Relaxed surfaces of Ni9Sn2Te2 (I4mm)

Miller indices refer to the conventional cell with roughly a = 3.8 Å, c = 26.5 Å. A slab's termination, or an adsorbate's site, needn't be the most stable one. Unless it was free, the lattice is the bulk crystal's, which may come from another functional.

A (001) slab (9 Ni, 2 Sn and 2 Te atoms), relaxed in r2SCAN with the first 6 atoms held:
13
Lattice="3.7413 0 0 0 3.7413 0 0 0 25.0679" pbc="T T F"
Ni 0 0 10.579
Sn 1.871 1.871 10.55
Ni 1.871 0 12.368
Ni 0 1.871 12.368
Ni 0 0 14.137
Sn 1.871 1.871 14.216
Te 0 0 7.123
Ni 1.871 0 8.753
Ni 0 1.871 8.753
Ni 1.871 0 15.988
Ni 0 1.871 15.988
Ni 1.871 1.871 17.6
Te 0 0 17.865

A (118) slab (45 Ni, 10 Sn and 10 Te atoms), relaxed in r2SCAN with the first 13 atoms held:
65
Lattice="5.2909 0 0 2.6455 16.9831 0 0 0 23.1037" pbc="T T F"
Te 2.645 13.384 11.311
Ni 3.968 15.466 11.278
Ni 6.614 15.466 11.278
Ni 2.645 0.739 11.385
Sn 5.291 0.717 11.367
Ni 1.323 2.962 11.465
Ni 3.968 2.962 11.465
Ni 5.291 5.171 11.533
Sn 2.645 5.232 11.581
Ni 1.323 7.457 11.663
Ni 3.968 7.457 11.663
Te 2.645 9.622 11.696
Ni 5.291 9.784 11.825
Te 5.291 0.06 6.987
Sn 5.291 4.233 6.962
Ni 1.338 2.109 7.242
Ni 3.953 2.109 7.242
Te 2.645 12.723 7.239
Sn 2.645 8.514 7.275
Ni 2.645 4.232 7.412
Ni 1.348 6.325 7.476
Ni 3.943 6.325 7.476
Ni 5.291 8.529 7.567
Ni 4.008 10.663 7.605
Ni 6.574 10.663 7.605
Ni 5.291 12.933 7.856
Ni 1.291 0.177 9.147
Ni 4 0.177 9.147
Te 5.291 15.089 9.169
Sn 2.645 2.376 9.349
Ni 5.291 2.438 9.359
Ni 1.287 4.608 9.402
Ni 4.004 4.608 9.402
Ni 2.645 6.846 9.506
Sn 5.291 6.882 9.567
Ni 3.941 9.102 9.605
Ni 6.641 9.102 9.605
Ni 2.645 11.534 9.624
Te 5.291 11.263 9.69
Ni 3.948 13.81 13.349
Ni 6.634 13.81 13.349
Te 5.291 11.721 13.395
Ni 2.645 16.046 13.431
Sn 5.291 16.046 13.383
Ni 1.345 1.328 13.528
Ni 3.945 1.328 13.528
Ni 2.645 3.484 13.596
Sn 5.291 3.603 13.593
Ni 1.38 5.831 13.726
Ni 3.911 5.831 13.726
Te 5.291 7.954 13.855
Ni 2.646 8.208 14.024
Ni 3.936 12.22 15.323
Ni 6.646 12.22 15.323
Ni 5.291 14.391 15.381
Ni 5.291 1.751 15.528
Ni 3.933 16.612 15.462
Ni 6.649 16.612 15.461
Ni 1.318 3.879 15.712
Ni 3.973 3.878 15.712
Ni 5.291 5.887 15.727
Te 2.646 10.153 15.69
Sn 2.646 14.418 15.697
Sn 2.645 1.727 15.943
Te 2.646 6.018 15.995

A (116) slab (45 Ni, 10 Sn and 10 Te atoms), relaxed in r2SCAN with the first 20 atoms held:
65
Lattice="5.2909 0 0 0 15.4737 0 0 0 24.7502" pbc="T T F"
Ni 1.323 3.536 10.486
Ni 3.968 3.536 10.486
Te 0 1.477 10.797
Te 0 13.274 11.682
Ni 2.645 13.452 11.788
Ni 1.323 11.124 11.938
Ni 3.968 11.124 11.938
Ni 2.645 8.841 12.115
Sn 0 8.908 12.155
Ni 1.323 6.643 12.343
Ni 3.968 6.643 12.343
Sn 2.645 4.405 12.546
Ni 0 4.429 12.561
Ni 1.323 2.179 12.757
Ni 3.968 2.179 12.757
Te 2.645 0.12 13.068
Te 2.645 11.917 13.953
Ni 0 12.095 14.059
Ni 1.323 9.767 14.209
Ni 3.968 9.767 14.209
Te 0 0.246 6.893
Ni 2.645 0.59 7.448
Sn 0 11.525 7.463
Ni 1.36 13.715 7.491
Ni 3.931 13.715 7.491
Ni 2.645 11.584 7.739
Sn 2.645 7.184 7.765
Ni 1.293 9.355 7.95
Ni 3.998 9.355 7.95
Ni 0 7.244 8.158
Ni 1.301 5.085 8.283
Ni 3.99 5.085 8.283
Te 2.645 2.995 8.366
Ni 0 14.872 9.401
Te 2.645 14.623 9.454
Ni 1.297 12.463 9.682
Ni 3.994 12.463 9.682
Ni 0 10.208 9.878
Sn 2.645 10.251 9.932
Ni 1.354 7.975 10.084
Ni 3.937 7.975 10.084
Sn 0 5.756 10.32
Ni 2.645 5.811 10.322
Ni 0 7.482 14.39
Sn 2.645 7.541 14.363
Ni 1.296 5.31 14.603
Ni 3.995 5.31 14.603
Sn 0 3.05 14.776
Ni 2.645 3.065 14.817
Ni 1.344 0.835 15.031
Ni 3.947 0.835 15.031
Te 0 14.232 15.349
Te 0 10.418 16.335
Ni 2.645 10.779 16.328
Ni 1.383 8.336 16.39
Ni 3.908 8.336 16.39
Ni 2.645 6.097 16.528
Ni 1.348 3.974 16.741
Ni 3.943 3.974 16.741
Sn 0 6.201 16.878
Ni 0 1.7 16.969
Ni 1.373 15.003 17.172
Ni 3.918 15.003 17.172
Sn 2.645 1.805 17.264
Te 2.645 12.966 17.731

A (215) slab (63 Ni, 14 Sn and 14 Te atoms), relaxed in r2SCAN with the first 34 atoms held:
91
Lattice="8.3657 0 0 -4.1829 13.9264 0 0 0 25.4741" pbc="T T F"
Ni 4.183 11.147 10.695
Ni -0.837 4.985 10.882
Ni 2.51 13.231 10.916
Ni 5.856 6.982 11.13
Sn 5.019 1.264 11.176
Ni 3.346 3.278 11.419
Te 4.183 8.767 11.445
Te -1.673 11.596 11.431
Sn 1.673 5.263 11.671
Ni -3.346 13.483 11.714
Ni 0 7.234 11.928
Ni 7.529 1.59 11.951
Ni 5.856 3.53 12.217
Ni 0.837 11.65 12.291
Ni 4.183 5.487 12.478
Ni -0.837 13.734 12.512
Ni 2.51 7.485 12.726
Sn 1.673 1.767 12.772
Ni 0 3.781 13.015
Te 0.837 9.27 13.041
Te 3.346 12.099 13.027
Ni 5.856 0.059 13.31
Sn -1.673 5.766 13.267
Ni 4.183 2.093 13.546
Ni 5.019 7.736 13.524
Ni 2.51 4.032 13.813
Ni -2.51 12.153 13.887
Ni 0 0.31 14.108
Ni 0.837 5.99 14.073
Ni -0.837 7.987 14.322
Sn 6.693 2.269 14.368
Ni 5.019 4.283 14.611
Te -2.51 9.772 14.637
Te 0 12.601 14.623
Ni 3.508 3.641 7.309
Ni 7.462 2.107 7.722
Sn 3.404 0.464 7.879
Ni 5.829 3.869 7.896
Te 2.546 7.441 7.916
Te -3.221 10.851 7.903
Ni 4.292 5.731 7.986
Ni 0.879 12.504 8.008
Sn 0.081 4.306 8.269
Ni 1.779 2.352 8.433
Ni -1.71 6.044 8.74
Ni 3.336 12.405 8.698
Ni 5.903 0.614 8.831
Ni 3.453 9.426 9.1
Ni 4.199 2.515 9.153
Ni -0.966 10.653 9.163
Ni 2.488 4.503 9.297
Ni -2.413 12.782 9.279
Sn 0.05 0.709 9.53
Ni 0.844 6.42 9.468
Te -0.875 8.166 9.681
Te 1.556 10.964 9.749
Ni 6.736 2.797 9.906
Sn 4.991 4.78 10.158
Ni -0.037 13.01 10.153
Ni 3.303 6.79 10.253
Ni 2.507 1.058 10.391
Ni 0.804 3.051 10.625
Sn 3.34 6.27 14.829
Ni 2.478 0.519 14.872
Ni 0.784 2.589 15.133
Ni 1.683 8.282 15.119
Ni -0.836 4.526 15.39
Ni 5.842 6.529 15.613
Ni 5.005 0.796 15.661
Ni 2.453 12.707 15.674
Sn 3.315 2.77 15.838
Ni 4.161 8.506 15.909
Ni 1.594 4.785 16.156
Te -3.348 13.151 16.315
Ni 7.491 1.083 16.513
Te 2.558 10.284 16.464
Sn -0.04 6.752 16.583
Ni 5.791 2.993 16.723
Ni -1.782 8.722 16.75
Ni 4.076 4.969 16.938
Ni 2.484 6.992 17.09
Ni -0.813 13.154 17.102
Ni 1.634 1.387 17.202
Ni 0.617 9.11 17.179
Ni 6.469 5.138 17.466
Sn -0.102 3.269 17.667
Ni 3.918 1.61 17.896
Sn 4.901 7.129 17.997
Te -0.954 10.737 18.032
Te 1.546 13.913 17.953
Ni 2.406 3.548 18.075

A (219) slab (72 Ni, 16 Sn and 16 Te atoms), relaxed in r2SCAN with the first 40 atoms held:
104
Lattice="8.3657 0 0 -2.5097 15.2688 0 0 0 26.239" pbc="T T F"
Ni 1.673 3.723 10.948
Sn 3.346 1.703 11.132
Ni 0.837 8.11 11.347
Te -0.837 9.921 11.282
Ni 2.51 15.002 11.287
Ni 2.51 6.105 11.522
Ni 4.183 12.917 11.507
Ni 4.183 4.136 11.676
Ni 5.856 2.184 11.821
Ni 7.529 0.145 12.015
Ni 3.346 8.523 12.075
Te -1.673 13.51 12.132
Sn 5.019 6.542 12.236
Ni 6.693 4.548 12.404
Sn 0 2.528 12.587
Ni 1.673 0.558 12.743
Te 4.183 10.746 12.737
Ni 5.856 8.935 12.802
Ni -0.837 6.93 12.977
Ni 0.837 13.743 12.962
Ni 0.837 4.961 13.132
Ni 2.51 3.009 13.277
Ni 4.183 0.97 13.47
Ni 0 9.348 13.53
Te 3.346 14.335 13.588
Sn 1.673 7.367 13.691
Ni 3.346 5.374 13.86
Sn 5.019 3.353 14.043
Ni 6.693 1.383 14.198
Te 0.837 11.572 14.193
Ni 2.51 9.76 14.258
Ni 4.183 7.755 14.433
Ni 5.856 14.568 14.418
Ni 5.856 5.786 14.587
Ni 7.529 3.834 14.732
Ni 0.837 1.795 14.926
Ni 5.019 10.173 14.986
Te 0 15.16 15.044
Sn 6.693 8.192 15.147
Ni 0 6.199 15.315
Te 0.32 11.265 7.326
Sn 6.894 3.947 7.762
Ni 5.269 5.788 7.95
Ni -1.399 12.89 8.04
Sn 1.723 0.076 8.146
Te 5.968 8.135 8.109
Ni 0.179 2.142 8.327
Ni -0.725 6.321 8.522
Ni 0.918 13.409 8.531
Ni 0.843 4.413 8.755
Ni -1.523 10.371 8.825
Ni 2.394 11.304 8.763
Ni 2.506 2.438 8.891
Te 4.859 11.954 8.922
Ni 4.149 0.478 9.043
Sn 3.309 4.835 9.141
Ni 1.621 6.731 9.216
Ni 3.244 13.808 9.206
Ni 5.059 2.954 9.503
Sn 6.649 0.892 9.554
Te 2.505 8.973 9.704
Ni 4.233 7.202 9.801
Ni 5.813 14.198 9.826
Ni 5.861 5.218 10.148
Ni -0.706 12.166 10.224
Ni 7.506 3.278 10.256
Ni 0.82 1.283 10.437
Ni 6.663 7.719 10.525
Ni -0.018 14.595 10.599
Sn -0.026 5.722 10.837
Te 1.695 12.647 10.784
Sn 1.699 4.189 15.425
Ni 3.363 2.182 15.674
Ni -0.837 10.588 15.748
Te 5.811 12.392 15.66
Ni 0.798 8.604 15.873
Ni 2.52 6.603 16.032
Ni 4.994 0.13 16.063
Ni 4.18 4.68 16.137
Ni 5.835 2.634 16.407
Ni 1.646 11.027 16.412
Sn 3.322 9.032 16.512
Te 7.547 0.797 16.569
Ni 4.966 6.972 16.659
Ni 0.129 3.054 17.032
Sn 6.788 4.943 17.074
Ni 4.21 11.332 17.232
Ni 1.714 0.908 17.353
Ni -0.838 7.386 17.449
Ni 5.822 9.345 17.365
Te 2.606 13.177 17.429
Ni 0.871 5.521 17.521
Ni 2.423 3.528 17.73
Ni -1.763 11.753 17.841
Te 4.093 1.711 18.089
Ni 1.576 7.835 18.064
Sn -0.163 9.717 18.24
Ni 0.612 12.148 18.306
Ni 4.826 4.086 18.358
Ni 2.348 10.196 18.532
Sn 3.121 5.877 18.647
Ni 3.999 8.258 18.707
Te -0.967 13.96 18.691
Ni 5.659 6.532 18.781

A (217) slab (63 Ni, 14 Sn and 14 Te atoms), relaxed in r2SCAN with the first 39 atoms held:
91
Lattice="8.3657 0 0 0.8366 14.5169 0 0 0 24.4821" pbc="T T F"
Sn 6.693 0.345 10.245
Ni 2.51 10.79 10.212
Ni 0.837 12.886 10.202
Ni 5.019 2.374 10.265
Sn 3.346 4.374 10.297
Ni 1.673 6.361 10.336
Te 5.019 11.317 10.893
Ni 0.837 0.754 10.979
Ni 7.529 2.711 11.031
Ni 3.346 13.223 10.967
Ni 5.856 4.686 11.074
Ni 4.183 6.698 11.101
Te 2.51 8.507 11.218
Ni 7.529 11.465 11.743
Ni 5.856 13.561 11.733
Sn 3.346 1.02 11.776
Ni 1.673 3.049 11.796
Sn 8.366 5.049 11.828
Ni 6.693 7.036 11.867
Te 1.673 11.992 12.424
Ni 5.856 1.429 12.51
Ni 8.366 13.898 12.498
Ni 4.183 3.386 12.562
Ni 2.51 5.36 12.605
Ni 0.837 7.373 12.632
Te 7.529 9.182 12.749
Sn 8.366 1.695 13.307
Ni 6.693 3.723 13.327
Ni 4.183 12.14 13.273
Ni 2.51 14.236 13.264
Sn 5.019 5.724 13.359
Ni 3.346 7.711 13.398
Ni 4.183 0.056 14.029
Ni 2.51 2.104 14.041
Te 6.693 12.667 13.955
Ni 0.837 4.061 14.093
Ni 7.529 6.035 14.136
Ni 5.856 8.048 14.163
Te 4.183 9.857 14.28
Sn 1.895 2.86 7.084
Sn 5.939 13.602 7.12
Te 3.529 10.229 7.407
Ni 7.64 11.795 7.395
Ni 3.548 1.043 7.497
Ni 8.616 4.631 7.473
Te 0.919 6.939 7.866
Ni 5.891 1.323 8.097
Ni 4.21 3.255 8.124
Ni 2.624 5.154 8.07
Ni 1.694 11.814 8.111
Ni 8.403 13.915 8.054
Sn 6.654 3.674 8.608
Ni 4.224 12.301 8.636
Sn 2.49 14.192 8.593
Ni 8.42 1.766 8.745
Ni 5.737 10.148 8.738
Ni 4.973 5.549 8.81
Ni 1.848 8.999 8.793
Te 8.262 10.503 9.327
Ni 4.179 0.021 9.527
Ni 2.49 2.003 9.53
Ni 7.579 5.944 9.481
Te 5.841 7.726 9.543
Ni 6.659 12.555 9.478
Ni 0.853 3.938 9.629
Sn 5.036 2.399 14.738
Ni 6.699 0.383 14.775
Ni 3.315 4.385 14.794
Sn 1.671 6.422 14.819
Ni 8.353 8.426 14.905
Ni 0.791 12.856 15.081
Ni 0.797 0.776 15.587
Ni 7.529 2.78 15.564
Ni 5.88 4.701 15.606
Te 3.352 13.443 15.581
Ni 4.181 6.682 15.674
Ni 2.554 8.668 15.719
Te 0.945 10.474 16.124
Ni 3.341 1.175 16.239
Ni 8.315 5.046 16.243
Ni 4.976 9.013 16.389
Ni 5.912 13.459 16.359
Sn 1.572 3.028 16.536
Sn 6.574 6.943 16.573
Ni 5.634 1.444 16.891
Ni 4.111 3.498 16.853
Ni 2.447 5.371 16.901
Ni 0.715 7.376 16.926
Ni 7.343 9.351 16.927
Te 8.248 14.306 17.139
Te 5.759 11.121 17.471

A (215) slab (63 Ni, 14 Sn and 14 Te atoms), relaxed in r2SCAN with the first 35 atoms held:
91
Lattice="8.3657 0 0 -4.1829 13.9264 0 0 0 25.1848" pbc="T T F"
Ni 7.529 2.472 10.592
Ni 2.51 10.719 10.627
Ni 5.856 4.47 10.84
Sn 0.837 12.678 10.887
Ni 3.346 0.766 11.13
Te -1.673 9.084 11.142
Te 4.183 6.254 11.155
Sn 1.673 2.75 11.382
Ni 5.019 10.97 11.425
Ni 0 4.721 11.638
Ni 3.346 13.004 11.661
Ni 5.856 1.017 11.928
Ni 0.837 9.137 12.002
Ni 4.183 2.975 12.188
Ni -0.837 11.221 12.223
Ni 2.51 4.972 12.436
Sn -2.51 13.181 12.483
Ni 0 1.268 12.726
Te 3.346 9.586 12.738
Te 0.837 6.757 12.751
Sn 6.693 3.253 12.978
Ni 1.673 11.473 13.021
Ni 5.019 5.223 13.234
Ni 0 13.506 13.257
Ni 2.51 1.519 13.524
Ni -2.51 9.64 13.598
Ni 0.837 3.477 13.784
Ni 4.183 11.724 13.819
Ni -0.837 5.475 14.032
Sn 2.51 13.683 14.079
Ni 5.019 1.771 14.322
Te 5.856 7.26 14.347
Te 0 10.089 14.333
Sn 3.346 3.755 14.574
Ni -1.673 11.975 14.616
Ni 3.361 13.505 7.428
Te 2.626 4.85 7.622
Te 5.145 8.331 7.638
Sn -0.767 11.867 7.644
Ni 5.94 1.312 7.651
Ni 4.303 3.07 7.707
Ni 0.916 10.006 7.732
Sn 0.118 1.8 8
Ni -2.416 13.743 8.184
Ni 6.659 3.517 8.438
Ni 3.335 9.91 8.393
Ni 1.714 12.086 8.523
Ni 4.174 0.093 8.774
Ni 3.461 6.881 8.82
Ni -0.956 8.14 8.888
Ni 2.497 1.972 9.03
Ni -2.401 10.28 8.987
Ni 0.865 3.912 9.171
Sn 4.231 12.114 9.266
Te -0.868 5.647 9.387
Te 1.576 8.452 9.461
Ni 6.751 0.276 9.627
Sn 5.003 2.262 9.885
Ni -0.021 10.492 9.875
Ni 3.308 4.262 9.98
Ni -1.655 12.49 10.105
Ni 4.299 8.653 10.335
Ni 0.813 0.54 10.352
Ni 0.787 0.073 14.845
Ni 1.674 5.75 14.839
Ni 7.528 2.009 15.098
Ni 5.833 4.031 15.344
Ni 2.477 10.29 15.396
Ni 0.825 12.223 15.38
Sn 3.325 0.28 15.558
Ni 4.168 6.017 15.625
Ni 1.587 2.259 15.844
Te 2.505 7.86 16.019
Te 5.047 10.665 16.034
Ni 3.331 12.53 16.24
Sn -0.051 4.25 16.285
Ni 5.809 0.49 16.442
Ni -1.736 6.227 16.47
Ni 4.101 2.449 16.666
Ni -0.769 10.643 16.828
Ni 2.432 4.383 16.851
Ni -2.54 12.834 16.931
Ni 0.779 6.527 17.072
Ni 6.47 2.651 17.189
Sn -0.097 0.794 17.39
Ni -0.256 13.052 17.619
Te -0.855 8.207 17.74
Te 1.566 11.442 17.685
Ni 2.409 1.074 17.794
Sn 4.915 4.6 17.786
Ni 3.153 6.388 17.821

A (114) slab (45 Ni, 10 Sn and 10 Te atoms), relaxed in r2SCAN with the first 24 atoms held:
65
Lattice="5.2909 0 0 2.6455 14.2983 0 0 0 26.0121" pbc="T T F"
Te 5.291 3.557 10.793
Ni 2.645 11.036 10.925
Sn 5.291 11.109 10.954
Ni 3.968 8.903 11.499
Ni 6.614 8.903 11.499
Sn 2.645 6.725 12.055
Ni 5.291 6.751 12.066
Te 5.291 0.067 12.251
Ni 2.645 0.259 12.328
Ni 1.323 4.561 12.617
Ni 3.968 4.561 12.617
Ni 3.968 12.283 12.845
Ni 6.614 12.283 12.845
Te 2.645 2.578 13.251
Sn 2.645 10.13 13.412
Ni 5.291 10.057 13.383
Ni 3.968 7.924 13.957
Ni 6.614 7.924 13.957
Sn 5.291 5.746 14.513
Ni 2.645 5.772 14.524
Te 5.291 13.386 14.709
Ni 2.645 13.579 14.785
Ni 1.323 3.582 15.075
Ni 3.968 3.582 15.075
Te 5.291 1.719 7.129
Sn 2.645 8.687 7.101
Ni 5.291 8.742 7.327
Ni 2.645 2.126 7.595
Ni 1.269 6.648 7.747
Ni 4.021 6.648 7.747
Ni 4.023 14.147 8.03
Ni 6.559 14.148 8.03
Te 2.645 4.623 8.087
Sn 2.645 12.035 8.402
Ni 5.291 12.041 8.574
Ni 3.933 9.886 9.06
Ni 6.648 9.886 9.06
Ni 5.291 1.282 9.749
Ni 2.645 7.731 9.66
Sn 5.291 7.691 9.664
Te 2.645 1.06 9.833
Ni 1.356 5.506 10.095
Ni 3.935 5.506 10.095
Ni 3.952 13.263 10.406
Ni 6.63 13.263 10.406
Ni 3.95 11.351 15.309
Ni 6.632 11.351 15.309
Te 5.291 1.583 15.691
Ni 2.646 9.118 15.831
Sn 5.291 9.171 15.782
Ni 1.362 6.986 16.346
Ni 3.929 6.986 16.346
Ni 5.291 4.748 16.972
Sn 2.646 4.709 17.072
Ni 5.291 12.668 17.25
Te 2.646 12.384 17.289
Ni 1.308 2.557 17.459
Ni 3.983 2.557 17.459
Ni 4.045 10.351 17.656
Ni 6.537 10.351 17.656
Ni 5.291 8.226 18.124
Te 2.646 0.699 18.334
Sn 2.646 8.355 18.461
Ni 1.222 6.2 18.565
Ni 4.069 6.2 18.565

A (101) slab (27 Ni, 6 Sn and 6 Te atoms), relaxed in r2SCAN with the first 13 atoms held:
39
Lattice="3.7413 0 0 -1.8706 13.4144 0 0 0 24.793" pbc="T T F"
Ni 0 8.774 10.845
Sn 1.871 10.559 11.096
Ni 0 12.359 11.349
Sn 0 0.774 11.607
Ni 1.871 2.548 11.857
Ni 0 4.45 12.125
Te 0 6.921 12.473
Ni 1.871 8.513 12.697
Ni 0 10.326 12.952
Ni 1.871 12.098 13.202
Ni 1.871 0.436 13.449
Ni 0 2.287 13.709
Te 1.871 3.984 13.948
Ni 0 9.579 7.346
Sn 1.871 11.23 7.315
Sn 0 1.337 7.817
Ni 0 12.917 7.87
Ni 1.871 2.982 8.336
Ni 0 4.881 8.63
Te 0 7.439 8.608
Ni 1.871 9.055 8.958
Ni 0 10.907 9.321
Ni 1.871 12.652 9.533
Ni 1.871 0.978 9.791
Ni 0 2.791 10.035
Te 1.871 4.565 10.258
Ni 0 8.155 14.601
Sn 1.871 10 14.774
Ni 0 11.821 15.01
Sn 0 0.235 15.227
Ni 1.871 2.049 15.536
Ni 0 3.889 16.103
Ni 1.871 8.014 16.347
Te 0 6.456 16.492
Ni 0 9.846 16.506
Ni 1.871 11.611 16.733
Ni 0 13.305 16.97
Ni 0 1.575 17.306
Te 1.871 3.079 17.852

A (211) slab (63 Ni, 14 Sn and 14 Te atoms), relaxed in r2SCAN with the first 33 atoms held:
91
Lattice="8.3657 0 0 2.5097 13.3097 0 0 0 25.8527" pbc="T T F"
Te 4.183 5.493 10.87
Ni 8.366 3.888 10.971
Ni 4.183 2.061 11.086
Ni 8.366 0.275 11.198
Ni 6.693 11.819 11.31
Ni 2.51 9.953 11.427
Te 6.693 8.243 11.535
Ni 2.51 3.941 11.806
Sn 6.693 2.142 11.919
Ni 2.51 0.328 12.033
Sn 9.202 11.793 12.15
Ni 5.019 10.006 12.262
Ni 9.202 8.088 12.383
Te 9.202 5.598 12.54
Ni 5.019 3.993 12.641
Ni 0.837 2.166 12.756
Ni 5.019 0.38 12.868
Ni 3.346 11.924 12.98
Ni 7.529 10.059 13.097
Te 3.346 8.348 13.205
Ni 7.529 4.046 13.476
Sn 3.346 2.247 13.589
Ni 7.529 0.433 13.703
Sn 5.856 11.898 13.819
Ni 10.039 10.111 13.932
Ni 5.856 8.194 14.053
Te 5.856 5.703 14.21
Ni 1.673 4.098 14.311
Ni 5.856 2.271 14.426
Ni 1.673 0.486 14.538
Ni 8.366 12.029 14.649
Ni 4.183 10.164 14.767
Te 8.366 8.453 14.875
Te 2.602 4.524 7.077
Sn 2.596 11.619 7.239
Ni 6.852 9.735 7.611
Ni 6.958 3.327 7.834
Ni 2.531 1.961 7.919
Te 4.995 8.168 7.94
Ni 5.014 11.57 8.133
Ni 6.928 0.168 8.168
Ni 9.22 9.926 8.235
Sn 5.009 1.906 8.436
Ni 0.871 3.721 8.566
Ni 3.319 6.381 8.687
Sn 7.544 11.789 8.72
Ni 0.949 0.167 8.762
Ni 3.359 9.814 8.931
Te 7.511 5.374 9.048
Ni 7.467 7.901 9.065
Ni 3.409 3.784 9.313
Ni 3.373 0.2 9.548
Ni 7.626 1.937 9.533
Te 1.636 8.098 9.711
Ni 10.066 11.709 9.715
Ni 5.861 9.867 9.793
Ni 5.862 3.82 10.106
Sn 1.703 2.065 10.3
Ni 5.842 0.25 10.392
Ni 4.233 7.978 10.507
Sn 4.187 11.703 10.527
Ni 8.341 9.929 10.581
Sn 8.37 2.368 15.231
Ni 4.149 4.114 15.161
Ni 4.209 0.543 15.358
Sn 2.518 11.992 15.44
Ni 6.66 10.214 15.574
Ni 2.454 2.355 16.016
Ni 6.692 4.193 16.007
Te 2.471 5.9 16.049
Ni 2.358 8.448 16.015
Ni 6.684 0.561 16.111
Ni 9.063 10.353 16.331
Ni 4.962 12.159 16.309
Ni 4.999 5.914 16.688
Te 5.013 8.475 16.652
Ni 9.105 4.313 16.857
Ni 0.721 0.559 17.065
Sn 5.059 2.463 17.06
Ni 3.39 10.366 17.201
Ni 7.673 8.382 17.293
Sn 7.473 12.145 17.3
Ni 3.227 4.087 17.51
Ni 3.186 0.726 17.603
Ni 7.586 2.508 17.614
Te 7.318 5.853 17.846
Ni 5.722 10.466 17.817
Ni 10.019 12.011 17.842
Ni 6.327 0.676 18.395
Sn 1.563 2.469 18.534
Te 9.85 9.43 18.469

A (102) slab (54 Ni, 12 Sn and 12 Te atoms), relaxed in r2SCAN with the first 35 atoms held:
78
Lattice="3.7413 0 0 0 27.6004 0 0 0 27.516" pbc="T T F"
Te 1.871 2.605 11.373
Ni 1.871 16.605 11.429
Ni 1.871 10.745 11.723
Ni 1.871 24.546 11.723
Te 1.871 19.007 12.106
Ni 0 12.449 12.202
Sn 0 26.324 12.223
Ni 0 6.754 12.542
Ni 0 20.554 12.542
Ni 1.871 0.448 12.709
Ni 1.871 14.248 12.709
Sn 1.871 8.489 13.03
Ni 1.871 22.316 13.038
Ni 0 2.297 13.23
Te 0 15.898 13.174
Ni 0 10.238 13.523
Ni 0 24.039 13.523
Te 0 4.699 13.906
Sn 1.871 12.017 14.024
Ni 1.871 25.742 14.003
Ni 1.871 6.247 14.342
Ni 1.871 20.047 14.342
Ni 0 13.741 14.51
Ni 0 27.541 14.51
Ni 0 8.009 14.839
Sn 0 21.782 14.831
Te 1.871 1.591 14.974
Ni 1.871 15.59 15.03
Ni 1.871 9.731 15.324
Ni 1.871 23.531 15.324
Te 1.871 17.992 15.707
Ni 0 11.435 15.803
Sn 0 25.31 15.825
Ni 0 5.74 16.143
Ni 0 19.54 16.143
Ni 1.871 22.521 7.329
Sn 0 24.117 7.5
Te 1.871 20.26 8.307
Ni 1.871 25.605 8.335
Sn 0 27.4 8.516
Ni 0 21.789 8.866
Ni 1.871 1.335 9.244
Ni 0 8 9.181
Sn 1.871 9.637 9.353
Ni 1.871 23.442 9.522
Ni 0 3.179 9.819
Ni 0 25.086 9.959
Te 0 5.714 10.148
Ni 0 11.24 10.115
Sn 1.871 13.083 10.331
Ni 1.871 26.763 10.45
Ni 1.871 7.271 10.712
Ni 1.871 21.079 10.675
Ni 0 0.91 10.916
Ni 0 14.675 11.022
Sn 0 22.784 11.246
Ni 0 9.059 11.311
Ni 1.871 13.238 16.315
Ni 1.871 27.076 16.306
Ni 1.871 21.363 16.526
Sn 1.871 7.451 16.553
Te 0 14.876 16.82
Ni 0 9.204 17.028
Ni 0 23.067 17.003
Ni 0 1.268 17.08
Ni 1.871 24.75 17.477
Sn 1.871 10.906 17.658
Te 0 3.776 17.786
Ni 1.871 5.33 17.914
Ni 0 12.736 17.945
Ni 0 26.432 18.02
Ni 0 7.055 18.307
Te 1.871 0.26 18.723
Ni 1.871 8.511 18.807
Ni 1.871 12.841 19.309
Ni 0 9.701 19.352
Ni 1.871 10.615 20.234
Te 0 12.186 20.872

A (100) slab (54 Ni, 12 Sn and 12 Te atoms), relaxed in r2SCAN with the first 26 atoms held:
78
Lattice="3.7413 0 0 0 26.5667 0 0 0 23.6332" pbc="T T F"
Sn 0 1.836 10.881
Ni 1.871 3.626 10.881
Ni 0 5.548 10.881
Te 0 8.043 10.881
Ni 1.871 9.651 10.881
Ni 0 11.482 10.881
Ni 1.871 13.271 10.881
Ni 0 15.041 10.881
Ni 1.871 16.91 10.881
Te 0 18.624 10.881
Ni 1.871 22.935 10.881
Sn 0 24.737 10.881
Ni 1.871 26.554 10.881
Ni 1.871 1.757 12.752
Ni 0 3.626 12.752
Te 1.871 5.341 12.752
Ni 0 9.651 12.752
Sn 1.871 11.454 12.752
Ni 0 13.271 12.752
Sn 1.871 15.119 12.752
Ni 0 16.91 12.752
Ni 1.871 18.831 12.752
Te 1.871 21.327 12.752
Ni 0 22.935 12.752
Ni 1.871 24.765 12.752
Ni 0 26.554 12.752
Te 0 8.101 6.826
Te 0 18.227 6.858
Sn 0 24.882 7.04
Sn 0 1.87 7.059
Ni 1.871 9.629 7.226
Ni 1.871 16.658 7.19
Ni 1.871 3.573 7.344
Ni 0 11.488 7.295
Ni 1.871 13.279 7.315
Ni 0 14.979 7.312
Ni 1.871 23.249 7.301
Ni 1.871 0.06 7.362
Ni 0 5.597 7.384
Ni 1.871 18.751 8.719
Ni 0 9.557 8.94
Te 1.871 21.321 8.864
Ni 0 0.026 9.044
Ni 0 3.638 9.037
Te 1.871 5.424 9.009
Sn 1.871 11.411 9.031
Ni 0 13.244 9.048
Ni 0 16.922 9.036
Ni 0 22.961 8.966
Ni 1.871 1.791 9.058
Sn 1.871 15.086 9.096
Ni 1.871 24.838 9.075
Sn 0 1.803 14.537
Ni 1.871 3.639 14.597
Ni 0 11.554 14.558
Ni 1.871 13.309 14.589
Ni 0 15.074 14.575
Ni 1.871 16.921 14.596
Te 0 18.708 14.624
Sn 0 24.695 14.602
Ni 1.871 26.527 14.585
Ni 1.871 9.678 14.667
Ni 1.871 22.84 14.693
Te 0 8.038 14.769
Ni 0 5.468 14.914
Ni 1.871 18.881 16.249
Ni 1.871 1.696 16.321
Ni 0 9.965 16.332
Ni 0 13.343 16.271
Ni 0 16.856 16.289
Ni 1.871 24.771 16.338
Ni 0 26.562 16.318
Ni 0 3.375 16.443
Ni 0 22.912 16.408
Sn 1.871 11.598 16.593
Sn 1.871 15.153 16.574
Te 1.871 4.944 16.775
Te 1.871 21.384 16.807
